Relaxed crystal structures

KTl2MoF6 (Fm-3m), relaxed in r2SCAN:
{"group": "Fm-3m", "cell": {"a": 9.038}, "sites": [["K", "4a", 0, 0, 0], ["Tl", "8c", 0.25, 0.25, 0.25], ["Mo", "4b", 0.5, 0.5, 0.5], ["F", "24e", 0.2737, 0, 0]]}

Rb2KMoF6 (Fm-3m), relaxed in r2SCAN:
{"group": "Fm-3m", "cell": {"a": 9.065}, "sites": [["K", "4a", 0, 0, 0], ["Rb", "8c", 0.25, 0.25, 0.25], ["Mo", "4b", 0.5, 0.5, 0.5], ["F", "24e", 0.274, 0, 0]]}

Cs2NaMoF6 (Fm-3m), relaxed in r2SCANh:
{"group": "Fm-3m", "cell": {"a": 8.82}, "sites": [["Na", "4a", 0, 0, 0], ["Cs", "8c", 0.25, 0.25, 0.25], ["Mo", "4b", 0.5, 0.5, 0.5], ["F", "24e", 0.2661, 0, 0]]}

Cs2CaMoF6 (Fm-3m), relaxed in r2SCAN:
{"group": "Fm-3m", "cell": {"a": 8.89}, "sites": [["Ca", "4a", 0, 0, 0], ["Cs", "8c", 0.25, 0.25, 0.25], ["Mo", "4b", 0.5, 0.5, 0.5], ["F", "24e", 0.2535, 0, 0]]}
